Relaxed structures: I4/mmm NbPd3(112) on Fm-3m Pd(111)

1 cell of NbPd3(112) on 4 of Pd(111), with [11-1] along [1-21]; the film is strained by +0.0% and −1.7% in the plane and +0.8% along its normal. The learned potential PET-MAD placed the film on the substrate, for up to three pairs of terminations. DFT then relaxed up to 6 Å on each side of the interface, with the rest of the substrate held and the rest of the film rigid, and the same atoms of each slab alone.

The interface (6 Nb and 42 Pd atoms), relaxed in r2SCAN+rVV10:
48
Lattice="0 4.7731 0 -5.5115 0 0 0 0 38.4" pbc="T T F"
Pd -4.131 0.795 6.769
Pd -1.375 0.795 6.769
Pd -5.509 3.182 6.769
Pd -2.753 3.182 6.769
Pd -5.511 1.588 9.024
Pd -2.755 1.588 9.024
Pd -4.133 3.974 9.024
Pd -1.377 3.974 9.024
Pd -2.756 0 11.251
Pd 0 0 11.251
Pd -4.134 2.387 11.251
Pd -1.378 2.387 11.251
Pd -4.131 0.809 13.486
Pd -1.375 0.81 13.488
Pd -5.505 3.193 13.48
Pd -2.757 3.193 13.48
Pd -5.507 1.606 15.733
Pd -2.747 1.606 15.733
Pd -4.127 3.999 15.732
Pd -1.371 3.986 15.714
Pd -5.498 0.018 18.01
Pd -2.751 0.019 18.011
Pd -4.124 2.378 18.005
Pd -1.369 2.411 17.981
Nb -4.123 0.847 20.127
Pd -1.367 0.799 20.244
Pd -5.502 3.225 20.267
Pd -2.744 3.225 20.266
Pd -5.499 1.652 22.503
Pd -2.745 1.652 22.503
Pd -4.122 4.021 22.494
Nb -1.367 4.054 22.468
Pd -5.499 0.101 24.768
Pd -2.745 0.101 24.768
Nb -4.122 2.493 24.753
Pd -1.367 2.485 24.774
Pd -4.122 0.945 27.037
Nb -1.366 0.944 27.037
Pd -5.502 3.331 27.038
Pd -2.742 3.331 27.039
Pd -5.496 1.783 29.299
Pd -2.746 1.782 29.299
Pd -1.368 4.188 29.316
Nb -4.121 4.151 29.402
Nb -1.365 2.648 31.416
Pd -5.498 0.201 31.588
Pd -2.745 0.202 31.589
Pd -4.123 2.619 31.648

The strained slab of I4/mmm NbPd3(112) alone (6 Nb and 18 Pd atoms), relaxed in r2SCAN+rVV10:
24
Lattice="0 4.7731 0 -5.5115 0 0 0 0 25.6" pbc="T T F"
Pd -1.365 0.815 7.041
Pd -2.726 3.241 7.112
Pd -0.003 3.241 7.112
Nb -4.12 0.831 7.288
Nb -1.365 4.07 9.276
Pd -5.506 1.657 9.411
Pd -2.735 1.657 9.411
Pd -4.121 4.037 9.387
Pd -5.504 0.114 11.659
Pd -2.739 0.114 11.66
Nb -4.121 2.501 11.693
Pd -1.366 2.512 11.674
Pd -4.122 0.976 13.931
Nb -1.366 0.975 13.931
Pd -5.502 3.362 13.932
Pd -2.742 3.362 13.933
Pd -5.496 1.815 16.193
Pd -2.746 1.813 16.193
Pd -1.368 4.219 16.21
Nb -4.121 4.182 16.296
Nb -1.365 2.68 18.31
Pd -5.498 0.232 18.482
Pd -2.744 0.233 18.483
Pd -4.123 2.65 18.542
